Relaxed structures from a DFT study of the etch step *HfF5 + *O + HF(g) + H2O(g) → *HfF5-F + *O-H + H2O(g) (HF splitting its H-F bond over HfF5 and O, with H2O as the proton's relay) on fluorinated monoclinic HfO2(-111), with 18.3 F per nm²

They can include metastable forms and reference structures, such as a clean host or a free molecule. Learned potentials proposed many of the starting structures, and made any amorphous part.

A slab (F49H3Hf36O49), relaxed in r2SCAN+rVV10 with the first 48 atoms held:
137
Lattice="11.8704 0 0 -4.9449 11.0328 0 0 0 27.5" pbc="T T F"
F 9.338 1.95 6.002
F 3.736 5.632 6
F -1.868 9.308 6
F 6.496 1.331 6.55
F 0.893 5.012 6.549
F 7.156 8.689 6.55
F 2.478 2.904 6.79
F 8.741 6.584 6.793
F 3.136 10.257 6.793
F -0.059 2.375 6.91
F 6.208 6.051 6.912
F 0.603 9.726 6.913
F 7.902 3.656 7.112
F 2.297 7.333 7.113
F -3.308 11.009 7.113
F 10.588 0.273 7.436
F 4.982 3.952 7.436
F -0.624 7.63 7.437
O 4.238 0.622 7.831
Hf 9.644 2.478 7.787
O -1.368 4.301 7.831
Hf 4.039 6.155 7.787
O 4.898 7.978 7.832
Hf -1.566 9.832 7.786
Hf 6.326 0.195 8.047
Hf 0.721 3.875 8.045
Hf 6.986 7.552 8.046
Hf 3.796 2.488 8.232
Hf -1.809 6.166 8.234
Hf 4.457 9.844 8.233
F 8.348 0.873 8.5
F 2.743 4.551 8.499
F -2.862 8.229 8.502
Hf 0.484 0.349 8.714
Hf 6.749 4.027 8.713
Hf 1.143 7.705 8.713
F 1.806 2.053 8.871
O 5.873 2.157 8.941
F 8.072 5.729 8.873
O 0.267 5.835 8.941
F 2.467 9.407 8.875
O 6.533 9.512 8.942
O -0.677 2.062 9.205
O 5.588 5.74 9.205
O -0.017 9.419 9.206
O 8.494 3.226 9.455
O 2.889 6.904 9.455
O -2.716 10.583 9.456
O 3.813 2.906 10.174
O -1.792 6.596 10.165
O 4.471 10.268 10.188
O 6.617 0.21 10.514
O 0.999 3.879 10.48
O 7.255 7.566 10.486
O 0.207 0.252 10.822
O 6.482 3.923 10.817
O 0.872 7.609 10.816
Hf 5.491 1.978 11.11
Hf -0.096 5.648 11.085
Hf 6.151 9.34 11.131
O -1.402 4.102 11.25
O 4.207 0.421 11.265
Hf -0.287 2.315 11.293
Hf 5.97 5.991 11.278
O 4.869 7.772 11.281
Hf 0.379 9.679 11.307
O 9.629 1.688 11.537
Hf 8.539 3.477 11.49
O 4.022 5.36 11.507
Hf 2.919 7.139 11.505
O -1.566 9.042 11.547
Hf -2.679 10.823 11.515
Hf 2.758 3.802 11.729
Hf -2.861 7.491 11.703
Hf 8.381 0.105 11.757
O 1.768 1.846 11.978
O 8.017 5.534 11.977
O 2.428 9.197 12
O 1.633 5.574 12.334
O -3.956 9.263 12.338
O 7.251 1.903 12.374
O -1.179 6.526 12.625
O 4.456 2.877 12.659
O 5.083 10.196 12.71
O -0.243 2.615 13.327
O 5.972 6.182 13.341
O 0.439 9.994 13.355
O 2.623 0.04 13.619
O 8.861 3.724 13.593
O 3.278 7.341 13.585
O -3.232 7.287 13.832
O 2.358 3.626 13.859
F 0.799 7.438 13.911
O 3.034 10.951 13.935
F 0.157 0.07 13.964
Hf 1.475 1.77 14.063
Hf 7.739 5.448 14.069
Hf 2.153 9.1 14.086
F 6.416 3.706 14.157
F -0.122 4.914 14.305
F 6.226 8.516 14.319
F 5.495 1.33 14.446
Hf 7.628 1.934 14.568
Hf -1.175 6.961 14.562
O 9.657 1.524 14.74
Hf 4.377 3.299 14.668
Hf 1.905 5.616 14.726
Hf -3.626 9.251 14.743
Hf 5.161 10.652 14.741
O 3.965 5.204 14.95
O -1.526 8.846 14.874
Hf -1.399 3.343 15.042
Hf 4.852 6.979 14.983
Hf -0.728 10.696 15.06
F 3.987 9.026 15.26
F 3.175 1.793 15.384
F -2.36 5.477 15.359
F 0.297 2.098 15.674
F 6.619 5.889 15.682
F 1.044 9.529 15.704
F 8.386 3.334 15.897
F 2.646 7.122 15.885
F 0.153 6.557 16
F 6.659 10.075 16.008
F -2.784 10.663 15.957
F 7.24 1.051 16.239
F 1.744 4.453 16.218
F 8.215 8.037 16.219
F 5.313 3.138 16.328
F -1.07 3.814 16.836
O 4.521 11.008 16.828
F 4.541 0.148 16.852
F 5.119 7.432 16.861
H 8.591 0.371 16.999
H 4.754 10.372 17.551
H 5.147 8.433 18.022
F 5.092 9.208 18.575

A slab (F49H3Hf36O49), relaxed in r2SCAN+rVV10 with the first 48 atoms held:
137
Lattice="11.8704 0 0 -4.9449 11.0328 0 0 0 27.5" pbc="T T F"
F 9.338 1.95 6.002
F 3.736 5.632 6
F -1.868 9.308 6
F 6.496 1.331 6.55
F 0.893 5.012 6.549
F 7.156 8.689 6.55
F 2.478 2.904 6.79
F 8.741 6.584 6.793
F 3.136 10.257 6.793
F -0.059 2.375 6.91
F 6.208 6.051 6.912
F 0.603 9.726 6.913
F 7.902 3.656 7.112
F 2.297 7.333 7.113
F -3.308 11.009 7.113
F 10.588 0.273 7.436
F 4.982 3.952 7.436
F -0.624 7.63 7.437
O 4.238 0.622 7.831
Hf 9.644 2.478 7.787
O -1.368 4.301 7.831
Hf 4.039 6.155 7.787
O 4.898 7.978 7.832
Hf -1.566 9.832 7.786
Hf 6.326 0.195 8.047
Hf 0.721 3.875 8.045
Hf 6.986 7.552 8.046
Hf 3.796 2.488 8.232
Hf -1.809 6.166 8.234
Hf 4.457 9.844 8.233
F 8.348 0.873 8.5
F 2.743 4.551 8.499
F -2.862 8.229 8.502
Hf 0.484 0.349 8.714
Hf 6.749 4.027 8.713
Hf 1.143 7.705 8.713
F 1.806 2.053 8.871
O 5.873 2.157 8.941
F 8.072 5.729 8.873
O 0.267 5.835 8.941
F 2.467 9.407 8.875
O 6.533 9.512 8.942
O -0.677 2.062 9.205
O 5.588 5.74 9.205
O -0.017 9.419 9.206
O 8.494 3.226 9.455
O 2.889 6.904 9.455
O -2.716 10.583 9.456
O 3.812 2.909 10.173
O -1.793 6.596 10.166
O 4.473 10.267 10.188
O 6.615 0.211 10.509
O 0.999 3.875 10.476
O 7.256 7.564 10.49
O 0.209 0.252 10.821
O 6.482 3.926 10.816
O 0.871 7.609 10.816
Hf 5.49 1.981 11.11
Hf -0.095 5.646 11.082
Hf 6.153 9.338 11.131
O -1.4 4.101 11.248
O 4.204 0.423 11.261
Hf -0.287 2.316 11.294
Hf 5.972 5.991 11.288
O 4.869 7.773 11.289
Hf 0.375 9.681 11.297
O 9.631 1.689 11.54
Hf 8.539 3.481 11.491
O 4.025 5.359 11.509
Hf 2.919 7.134 11.507
O -1.566 9.042 11.546
Hf -2.68 10.823 11.513
Hf 8.379 0.111 11.749
Hf 2.759 3.803 11.728
Hf -2.861 7.488 11.707
O 1.768 1.846 11.981
O 8.024 5.531 11.984
O 2.427 9.199 11.99
O 1.63 5.567 12.327
O -3.953 9.263 12.338
O 7.251 1.909 12.363
O -1.18 6.522 12.625
O 4.455 2.879 12.657
O 5.088 10.203 12.709
O -0.247 2.611 13.333
O 5.988 6.195 13.347
O 0.431 10.008 13.346
O 2.624 0.037 13.628
O 8.872 3.712 13.595
O 3.253 7.321 13.585
O -3.229 7.29 13.841
O 2.363 3.628 13.863
F 0.796 7.445 13.901
O 3.039 10.963 13.915
F 0.162 0.076 13.958
Hf 1.477 1.778 14.062
Hf 7.741 5.447 14.081
Hf 2.152 9.099 14.058
F 6.418 3.706 14.156
F -0.113 4.915 14.313
F 6.236 8.54 14.33
F 5.496 1.332 14.431
Hf 7.643 1.938 14.562
Hf -1.17 6.958 14.559
Hf 4.383 3.303 14.67
Hf 1.922 5.625 14.728
Hf -3.615 9.26 14.747
Hf 5.16 10.641 14.732
O 9.672 1.51 14.816
O -1.512 8.85 14.857
O 3.979 5.202 14.958
Hf 4.86 6.991 15.02
Hf -0.716 10.697 15.041
Hf -1.394 3.345 15.055
F 3.964 9.024 15.19
F 3.189 1.779 15.386
F -2.352 5.479 15.362
F 0.32 2.117 15.682
F 6.621 5.887 15.696
F 1.039 9.513 15.681
F 8.38 3.357 15.891
F 2.674 7.111 15.904
F 0.166 6.569 15.996
F 6.675 10.13 16.01
F -2.729 10.645 15.983
F 7.235 1.06 16.207
F 1.759 4.462 16.222
F 8.232 8.057 16.227
F 5.309 3.123 16.334
F -1.065 3.824 16.846
F 5.169 7.592 16.804
F 4.645 0.148 16.86
O 4.453 10.812 16.892
H 3.534 10.998 17.182
H 4.783 10.096 17.453
H 1.213 10.825 17.78
F 1.981 10.499 18.21

A slab (F49H3Hf36O49), relaxed in r2SCAN+rVV10 with the first 48 atoms held:
137
Lattice="11.8704 0 0 -4.9449 11.0328 0 0 0 27.5" pbc="T T F"
F 9.338 1.95 6.002
F 3.736 5.632 6
F -1.868 9.308 6
F 6.496 1.331 6.55
F 0.893 5.012 6.549
F 7.156 8.689 6.55
F 2.478 2.904 6.79
F 8.741 6.584 6.793
F 3.136 10.257 6.793
F -0.059 2.375 6.91
F 6.208 6.051 6.912
F 0.603 9.726 6.913
F 7.902 3.656 7.112
F 2.297 7.333 7.113
F -3.308 11.009 7.113
F 10.588 0.273 7.436
F 4.982 3.952 7.436
F -0.624 7.63 7.437
O 4.238 0.622 7.831
Hf 9.644 2.478 7.787
O -1.368 4.301 7.831
Hf 4.039 6.155 7.787
O 4.898 7.978 7.832
Hf -1.566 9.832 7.786
Hf 6.326 0.195 8.047
Hf 0.721 3.875 8.045
Hf 6.986 7.552 8.046
Hf 3.796 2.488 8.232
Hf -1.809 6.166 8.234
Hf 4.457 9.844 8.233
F 8.348 0.873 8.5
F 2.743 4.551 8.499
F -2.862 8.229 8.502
Hf 0.484 0.349 8.714
Hf 6.749 4.027 8.713
Hf 1.143 7.705 8.713
F 1.806 2.053 8.871
O 5.873 2.157 8.941
F 8.072 5.729 8.873
O 0.267 5.835 8.941
F 2.467 9.407 8.875
O 6.533 9.512 8.942
O -0.677 2.062 9.205
O 5.588 5.74 9.205
O -0.017 9.419 9.206
O 8.494 3.226 9.455
O 2.889 6.904 9.455
O -2.716 10.583 9.456
O 3.815 2.909 10.166
O -1.796 6.6 10.166
O 4.472 10.269 10.191
O 6.615 0.203 10.506
O 0.995 3.875 10.46
O 7.256 7.569 10.497
O 0.211 0.252 10.821
O 6.478 3.923 10.814
O 0.874 7.614 10.814
Hf 5.507 1.97 11.094
Hf -0.102 5.649 11.078
Hf 6.146 9.344 11.135
O -1.398 4.098 11.235
O 4.208 0.422 11.262
Hf -0.292 2.315 11.281
Hf 5.976 5.992 11.295
O 4.869 7.774 11.296
Hf 0.377 9.674 11.301
O 9.636 1.689 11.541
Hf 8.531 3.475 11.497
O 4.028 5.358 11.522
Hf 2.92 7.139 11.508
O -1.572 9.042 11.543
Hf -2.677 10.825 11.513
Hf 2.742 3.81 11.7
Hf -2.864 7.484 11.713
Hf 8.373 0.123 11.768
O 1.757 1.859 11.983
O 8.018 5.528 11.985
O 2.44 9.196 12.002
O 1.626 5.572 12.308
O 7.256 1.901 12.359
O -3.952 9.267 12.352
O 4.428 2.867 12.627
O -1.171 6.524 12.627
O 5.084 10.218 12.715
O -0.256 2.61 13.335
O 0.427 9.957 13.344
O 6.001 6.215 13.355
O 2.634 0.062 13.616
O 8.948 3.756 13.57
O 3.254 7.299 13.601
O 2.371 3.649 13.843
O -3.224 7.275 13.846
F 0.15 0.113 13.945
F 6.432 3.729 13.932
F 0.812 7.424 13.923
O 3.028 10.974 13.933
Hf 1.496 1.785 14.067
Hf 7.755 5.431 14.097
Hf 2.153 9.104 14.073
F 5.473 1.267 14.327
F -0.084 4.922 14.328
F 6.231 8.544 14.315
Hf 4.423 3.308 14.576
Hf -1.162 6.967 14.564
Hf 7.515 1.922 14.704
Hf 1.946 5.626 14.725
Hf -3.631 9.259 14.733
Hf 5.147 10.671 14.734
O 9.607 1.539 14.912
O -1.538 8.849 14.873
Hf -1.407 3.346 14.959
O 4.01 5.175 14.995
Hf 4.876 6.99 15.015
Hf -0.727 10.684 15.052
F 3.986 9.028 15.184
F 3.222 1.848 15.378
F -2.314 5.473 15.382
F 0.329 2.159 15.675
F 6.614 5.847 15.702
F 1.027 9.507 15.689
F 8.24 3.471 15.827
F 2.7 7.095 15.923
F -2.767 10.693 15.94
F 0.146 6.585 16.022
F 6.7 10.132 15.976
F 5.67 2.981 16.055
F 1.742 4.481 16.231
F 8.207 8.057 16.217
F 7.223 0.932 16.27
F 4.559 0.184 16.828
F 5.206 7.609 16.794
F -1.245 3.65 16.879
O 4.466 10.735 16.87
H 9.366 0.526 17.41
H 4.794 10.016 17.426
H 9.944 2.644 17.851
F 9.503 1.908 18.267

A slab (F49H3Hf36O49), relaxed in r2SCAN+rVV10 with the first 48 atoms held:
137
Lattice="11.8704 0 0 -4.9449 11.0328 0 0 0 27.5" pbc="T T F"
F 9.338 1.95 6.002
F 3.736 5.632 6
F -1.868 9.308 6
F 6.496 1.331 6.55
F 0.893 5.012 6.549
F 7.156 8.689 6.55
F 2.478 2.904 6.79
F 8.741 6.584 6.793
F 3.136 10.257 6.793
F -0.059 2.375 6.91
F 6.208 6.051 6.912
F 0.603 9.726 6.913
F 7.902 3.656 7.112
F 2.297 7.333 7.113
F -3.308 11.009 7.113
F 10.588 0.273 7.436
F 4.982 3.952 7.436
F -0.624 7.63 7.437
O 4.238 0.622 7.831
Hf 9.644 2.478 7.787
O -1.368 4.301 7.831
Hf 4.039 6.155 7.787
O 4.898 7.978 7.832
Hf -1.566 9.832 7.786
Hf 6.326 0.195 8.047
Hf 0.721 3.875 8.045
Hf 6.986 7.552 8.046
Hf 3.796 2.488 8.232
Hf -1.809 6.166 8.234
Hf 4.457 9.844 8.233
F 8.348 0.873 8.5
F 2.743 4.551 8.499
F -2.862 8.229 8.502
Hf 0.484 0.349 8.714
Hf 6.749 4.027 8.713
Hf 1.143 7.705 8.713
F 1.806 2.053 8.871
O 5.873 2.157 8.941
F 8.072 5.729 8.873
O 0.267 5.835 8.941
F 2.467 9.407 8.875
O 6.533 9.512 8.942
O -0.677 2.062 9.205
O 5.588 5.74 9.205
O -0.017 9.419 9.206
O 8.494 3.226 9.455
O 2.889 6.904 9.455
O -2.716 10.583 9.456
O 3.804 2.939 10.189
O -1.802 6.572 10.162
O 4.475 10.275 10.169
O 6.585 0.244 10.493
O 0.998 3.832 10.487
O 7.285 7.545 10.475
O 0.216 0.238 10.821
O 6.482 3.932 10.821
O 0.865 7.624 10.801
Hf 5.457 2.003 11.128
Hf -0.056 5.641 11.065
Hf 6.152 9.316 11.101
O 4.18 0.427 11.241
O 4.886 7.763 11.202
Hf -0.285 2.302 11.299
O -1.373 4.093 11.298
Hf 5.989 5.986 11.314
Hf 0.36 9.681 11.285
O 9.628 1.691 11.53
Hf 8.549 3.49 11.495
Hf 2.933 7.154 11.522
O -1.595 9.028 11.536
Hf -2.681 10.805 11.491
O 4.072 5.361 11.576
Hf 8.35 0.126 11.693
Hf -2.862 7.438 11.704
Hf 2.752 3.821 11.776
O 2.384 9.246 11.94
O 1.753 1.817 12.029
O 8.051 5.497 12.043
O 1.688 5.594 12.198
O 7.241 1.94 12.356
O -3.986 9.201 12.376
O -1.136 6.574 12.572
O 5.103 10.222 12.64
O 4.356 2.815 12.718
O 0.398 10.021 13.339
O -0.265 2.487 13.393
O 6.112 6.36 13.363
O 3.465 7.67 13.532
O 8.932 3.659 13.632
O -2.342 10.951 13.596
O 3.029 11.022 13.841
F 6.323 3.784 13.935
O -3.143 7.217 13.914
F 0.884 7.457 13.899
O 2.224 3.559 13.978
Hf 1.48 1.632 14.101
F -0.036 4.978 14.1
Hf 2.137 9.143 14.05
Hf 7.756 5.386 14.193
F -4.815 10.964 14.171
F 5.562 1.328 14.497
Hf 7.607 2.042 14.542
Hf -1.06 6.944 14.494
O 3.926 5.258 14.613
F 6.134 8.737 14.558
Hf -3.55 9.203 14.61
Hf 4.998 10.661 14.621
Hf 4.342 3.346 14.727
O 9.591 1.569 14.904
Hf 4.819 7.015 14.949
O -1.499 8.812 14.945
Hf -1.241 3.31 15.053
Hf -0.714 10.68 15.058
F 3.246 1.673 15.313
Hf 1.829 5.224 15.257
F -2.147 5.386 15.378
F 3.745 9.269 15.466
F 0.282 1.886 15.718
F 6.568 5.897 15.715
F 1.032 9.562 15.696
F 7.927 3.688 15.757
F 2.656 6.947 15.869
F -2.922 10.683 15.891
F 0.219 6.545 16.029
F 0.407 4.158 16.229
F 7.974 8.268 16.228
F 7.418 1.056 16.26
F 5.465 3.149 16.262
F 2.871 4.016 16.429
F 5.749 10.602 16.458
F 4.984 7.455 16.792
F 4.47 0.078 16.884
F 10.155 3.118 16.972
H 8.425 0.997 17.458
H 9.893 0.369 17.558
H 9.676 1.954 17.682
O 9.286 1.052 17.973

A slab (F49HHf36O48), relaxed in r2SCAN+rVV10 with the first 48 atoms held:
134
Lattice="11.8704 0 0 -4.9449 11.0328 0 0 0 27.5" pbc="T T F"
F 9.338 1.95 6.002
F 3.736 5.632 6
F -1.868 9.308 6
F 6.496 1.331 6.55
F 0.893 5.012 6.549
F 7.156 8.689 6.55
F 2.478 2.904 6.79
F 8.741 6.584 6.793
F 3.136 10.257 6.793
F -0.059 2.375 6.91
F 6.208 6.051 6.912
F 0.603 9.726 6.913
F 7.902 3.656 7.112
F 2.297 7.333 7.113
F -3.308 11.009 7.113
F 10.588 0.273 7.436
F 4.982 3.952 7.436
F -0.624 7.63 7.437
O 4.238 0.622 7.831
Hf 9.644 2.478 7.787
O -1.368 4.301 7.831
Hf 4.039 6.155 7.787
O 4.898 7.978 7.832
Hf -1.566 9.832 7.786
Hf 6.326 0.195 8.047
Hf 0.721 3.875 8.045
Hf 6.986 7.552 8.046
Hf 3.796 2.488 8.232
Hf -1.809 6.166 8.234
Hf 4.457 9.844 8.233
F 8.348 0.873 8.5
F 2.743 4.551 8.499
F -2.862 8.229 8.502
Hf 0.484 0.349 8.714
Hf 6.749 4.027 8.713
Hf 1.143 7.705 8.713
F 1.806 2.053 8.871
O 5.873 2.157 8.941
F 8.072 5.729 8.873
O 0.267 5.835 8.941
F 2.467 9.407 8.875
O 6.533 9.512 8.942
O -0.677 2.062 9.205
O 5.588 5.74 9.205
O -0.017 9.419 9.206
O 8.494 3.226 9.455
O 2.889 6.904 9.455
O -2.716 10.583 9.456
O 3.806 2.889 10.178
O -1.806 6.587 10.175
O 4.476 10.255 10.201
O 0.995 3.877 10.448
O 6.618 0.212 10.525
O 7.249 7.587 10.519
O 0.214 0.257 10.815
O 6.478 3.918 10.818
O 0.856 7.595 10.811
Hf 5.504 1.966 11.091
Hf -0.113 5.663 11.098
Hf -0.271 2.322 11.197
Hf 6.125 9.352 11.192
O 4.217 0.415 11.281
O -1.384 4.097 11.298
Hf 5.969 5.994 11.29
O 4.858 7.77 11.3
Hf 0.38 9.662 11.293
O 9.647 1.705 11.457
Hf 8.541 3.49 11.523
O 4.015 5.34 11.501
Hf 2.913 7.121 11.509
O -1.59 9.037 11.497
Hf -2.677 10.809 11.508
Hf 2.74 3.805 11.728
Hf -2.875 7.5 11.728
Hf 8.403 0.118 11.777
O 1.737 1.862 12.005
O 8.018 5.545 11.962
O 2.421 9.164 11.965
O 1.608 5.543 12.32
O 7.27 1.924 12.359
O -3.964 9.296 12.378
O 4.422 2.851 12.66
O -1.188 6.522 12.666
O 5.087 10.241 12.786
O -0.316 2.48 13.326
O 5.942 6.164 13.331
O 0.338 9.785 13.341
H 10.673 1.966 13.424
O 2.688 0.062 13.591
O 3.262 7.308 13.596
O 8.815 3.781 13.673
O 2.866 10.907 13.805
O 2.351 3.603 13.874
F 6.401 3.721 13.946
O -3.259 7.293 13.859
F 0.794 7.318 14
F 0.12 0.111 14.146
Hf 1.542 1.701 14.087
Hf 7.719 5.467 14.064
Hf 2.125 9.036 14.054
O 9.525 1.578 14.159
F 5.507 1.137 14.28
F 6.18 8.434 14.305
Hf 7.544 1.894 14.546
F -0.179 4.785 14.457
Hf 4.462 3.257 14.602
Hf -1.211 6.908 14.624
Hf 1.888 5.529 14.819
Hf -3.782 9.193 14.854
Hf 4.962 10.802 14.895
O 3.992 5.108 15.007
Hf 4.821 6.959 15.03
O -1.641 8.787 15.01
Hf -0.758 10.584 15.015
F 3.897 9.09 15.312
F 3.268 1.803 15.389
Hf -1.429 3.205 15.374
F -2.439 5.475 15.453
F 0.58 2.485 15.664
F 6.569 5.757 15.688
F 1.028 9.498 15.683
F 2.677 7.057 15.906
F -2.935 10.744 15.891
F 8.158 0.532 16.018
F 5.882 2.711 15.968
F 8.458 3.067 16.018
F 0.098 6.527 16.08
F 6.419 9.959 16.07
F 10.522 1.29 16.258
F 8.065 7.986 16.307
F 1.817 4.524 16.4
F 4.522 0.123 16.789
F 5.126 7.448 16.827
F -1.125 3.933 17.066

A slab (F49HHf36O48), relaxed in r2SCAN+rVV10 with the first 48 atoms held:
134
Lattice="11.8704 0 0 -4.9449 11.0328 0 0 0 27.5" pbc="T T F"
F 9.338 1.95 6.002
F 3.736 5.632 6
F -1.868 9.308 6
F 6.496 1.331 6.55
F 0.893 5.012 6.549
F 7.156 8.689 6.55
F 2.478 2.904 6.79
F 8.741 6.584 6.793
F 3.136 10.257 6.793
F -0.059 2.375 6.91
F 6.208 6.051 6.912
F 0.603 9.726 6.913
F 7.902 3.656 7.112
F 2.297 7.333 7.113
F -3.308 11.009 7.113
F 10.588 0.273 7.436
F 4.982 3.952 7.436
F -0.624 7.63 7.437
O 4.238 0.622 7.831
Hf 9.644 2.478 7.787
O -1.368 4.301 7.831
Hf 4.039 6.155 7.787
O 4.898 7.978 7.832
Hf -1.566 9.832 7.786
Hf 6.326 0.195 8.047
Hf 0.721 3.875 8.045
Hf 6.986 7.552 8.046
Hf 3.796 2.488 8.232
Hf -1.809 6.166 8.234
Hf 4.457 9.844 8.233
F 8.348 0.873 8.5
F 2.743 4.551 8.499
F -2.862 8.229 8.502
Hf 0.484 0.349 8.714
Hf 6.749 4.027 8.713
Hf 1.143 7.705 8.713
F 1.806 2.053 8.871
O 5.873 2.157 8.941
F 8.072 5.729 8.873
O 0.267 5.835 8.941
F 2.467 9.407 8.875
O 6.533 9.512 8.942
O -0.677 2.062 9.205
O 5.588 5.74 9.205
O -0.017 9.419 9.206
O 8.494 3.226 9.455
O 2.889 6.904 9.455
O -2.716 10.583 9.456
O 3.797 2.895 10.164
O -1.815 6.581 10.17
O 4.458 10.259 10.231
O 0.975 3.817 10.448
O 6.604 0.149 10.496
O 7.259 7.574 10.514
O 0.229 0.253 10.835
O 6.476 3.943 10.775
O 0.855 7.621 10.8
Hf 5.514 1.958 11.066
Hf -0.098 5.624 11.063
Hf 6.135 9.347 11.169
O 4.223 0.41 11.291
Hf -0.295 2.29 11.32
O -1.378 4.066 11.273
Hf 5.955 5.973 11.285
O 4.899 7.768 11.34
Hf 0.389 9.648 11.286
Hf 8.526 3.459 11.425
O 4.02 5.361 11.438
O 9.648 1.676 11.507
Hf 2.903 7.124 11.513
O -1.58 9.025 11.527
Hf -2.664 10.804 11.511
Hf 2.74 3.84 11.704
Hf -2.868 7.478 11.727
Hf 8.337 0.131 11.832
O 1.788 1.862 12.043
O 7.989 5.518 11.999
O 7.287 1.927 12.148
O 1.639 5.564 12.14
O 2.4 9.178 12.056
O -3.953 9.267 12.375
O 4.508 2.976 12.591
O -1.205 6.467 12.642
O 5.076 10.269 12.821
O 5.848 5.805 13.398
O 0.365 9.838 13.379
O -0.248 2.408 13.471
O 3.41 7.353 13.547
O 2.768 0.069 13.596
O 9.102 3.836 13.576
H 8.881 2.843 13.704
O 2.46 3.647 13.908
O 8.619 7.232 13.87
F 0.79 7.278 13.917
F 0.264 0.01 14.132
F 5.522 1.282 14.117
Hf 1.573 1.743 14.082
Hf 7.729 5.396 14.076
O 2.794 10.831 14.063
F 6.707 3.467 14.153
Hf 2.154 8.873 14.153
F 6.261 8.219 14.272
O 9.176 1.619 14.358
F -0.099 4.789 14.409
Hf 4.579 3.319 14.517
Hf -1.141 6.857 14.572
Hf -3.737 9.135 14.843
Hf 5 10.808 14.778
O -1.603 8.754 14.911
Hf -0.676 10.549 14.903
Hf 4.792 6.862 15.018
Hf -1.358 3.131 15.18
Hf 7.291 1.473 15.348
O 3.933 5.022 15.317
F 3.993 9.04 15.302
F 3.44 1.791 15.365
F -2.389 5.439 15.419
Hf 1.815 5.113 15.493
F 0.93 2.916 15.697
F 6.642 5.786 15.713
F 0.854 9.109 15.712
F 2.539 7.013 15.788
F -2.742 10.657 15.945
F 10.927 1.289 15.963
F 6.406 9.87 15.98
F 8.424 3.034 16.111
F 0.149 6.349 16.131
F 5.762 2.776 16.152
F 5.735 0.338 16.255
F 8.486 0.299 16.449
F 8.152 8.002 16.354
F 4.983 7.317 16.847
F -1.031 3.865 16.9
F 2.042 4.59 17.253

A slab (F49HHf36O48), relaxed in r2SCAN+rVV10 with the first 48 atoms held:
134
Lattice="11.8704 0 0 -4.9449 11.0328 0 0 0 27.5" pbc="T T F"
F 9.338 1.95 6.002
F 3.736 5.632 6
F -1.868 9.308 6
F 6.496 1.331 6.55
F 0.893 5.012 6.549
F 7.156 8.689 6.55
F 2.478 2.904 6.79
F 8.741 6.584 6.793
F 3.136 10.257 6.793
F -0.059 2.375 6.91
F 6.208 6.051 6.912
F 0.603 9.726 6.913
F 7.902 3.656 7.112
F 2.297 7.333 7.113
F -3.308 11.009 7.113
F 10.588 0.273 7.436
F 4.982 3.952 7.436
F -0.624 7.63 7.437
O 4.238 0.622 7.831
Hf 9.644 2.478 7.787
O -1.368 4.301 7.831
Hf 4.039 6.155 7.787
O 4.898 7.978 7.832
Hf -1.566 9.832 7.786
Hf 6.326 0.195 8.047
Hf 0.721 3.875 8.045
Hf 6.986 7.552 8.046
Hf 3.796 2.488 8.232
Hf -1.809 6.166 8.234
Hf 4.457 9.844 8.233
F 8.348 0.873 8.5
F 2.743 4.551 8.499
F -2.862 8.229 8.502
Hf 0.484 0.349 8.714
Hf 6.749 4.027 8.713
Hf 1.143 7.705 8.713
F 1.806 2.053 8.871
O 5.873 2.157 8.941
F 8.072 5.729 8.873
O 0.267 5.835 8.941
F 2.467 9.407 8.875
O 6.533 9.512 8.942
O -0.677 2.062 9.205
O 5.588 5.74 9.205
O -0.017 9.419 9.206
O 8.494 3.226 9.455
O 2.889 6.904 9.455
O -2.716 10.583 9.456
O 3.796 2.877 10.178
O -1.808 6.587 10.179
O 4.477 10.249 10.194
O 6.621 0.2 10.517
O 0.986 3.869 10.47
O 7.25 7.6 10.544
O 0.206 0.25 10.81
O 6.471 3.92 10.814
O 0.863 7.587 10.813
Hf 5.513 1.963 11.083
Hf -0.135 5.677 11.113
Hf -0.307 2.295 11.228
Hf 6.125 9.35 11.184
O 4.227 0.412 11.264
O -1.389 4.096 11.301
Hf 5.965 5.992 11.293
O 4.846 7.766 11.296
Hf 0.376 9.656 11.287
O 9.643 1.698 11.452
Hf 8.536 3.496 11.531
O 3.986 5.328 11.497
Hf 2.916 7.114 11.497
O -1.595 9.051 11.487
Hf -2.676 10.834 11.514
Hf 2.731 3.77 11.72
Hf -2.851 7.502 11.746
Hf 8.397 0.115 11.762
O 8.011 5.552 11.945
O 1.692 1.85 12.047
O 2.43 9.151 11.97
O 7.267 1.926 12.339
O 1.573 5.519 12.382
O -3.958 9.328 12.414
O 4.433 2.846 12.642
O -1.161 6.55 12.691
O 5.068 10.222 12.756
O 5.912 6.141 13.321
O 0.345 9.722 13.336
O -0.209 2.815 13.392
H 0.077 3.74 13.362
O 2.766 0.123 13.554
O 8.815 3.818 13.647
O 3.219 7.253 13.602
O 8.585 7.301 13.841
O 2.864 10.905 13.784
O 2.401 3.594 13.895
F 6.413 3.717 13.944
F 0.039 0.293 13.958
Hf 7.704 5.475 14.049
O 9.502 1.628 14.129
Hf 2.128 9.027 14.053
F 5.518 1.133 14.244
Hf 1.571 1.683 14.185
F 6.176 8.396 14.24
F 0.773 7.309 14.276
Hf 7.554 1.898 14.535
Hf 4.489 3.259 14.586
F -0.176 4.975 14.62
Hf 2.019 5.565 14.686
Hf -1.303 6.967 14.734
Hf -3.826 9.248 14.759
Hf 4.929 10.87 14.811
O -1.736 8.905 14.936
O 4.049 5.109 15.026
Hf -0.728 10.607 14.984
Hf 4.846 6.987 15.075
Hf 10.416 3.179 15.334
F 3.928 9.096 15.251
F 3.327 1.816 15.427
F 9.338 5.484 15.454
F 0.594 2.529 15.713
F 6.564 5.791 15.689
F 1.086 9.643 15.677
F -3.163 10.981 15.715
F 2.752 7.068 15.915
F 6.415 10.007 15.923
F 8.145 0.535 16.002
F 5.875 2.682 15.965
F 8.425 3.079 15.995
F 10.522 1.295 16.223
F 8.058 8.057 16.234
F 1.704 4.741 16.346
F -0.441 6.905 16.429
F 5.19 7.524 16.846
F -0.66 10.987 16.834
F -1.198 3.913 17.038
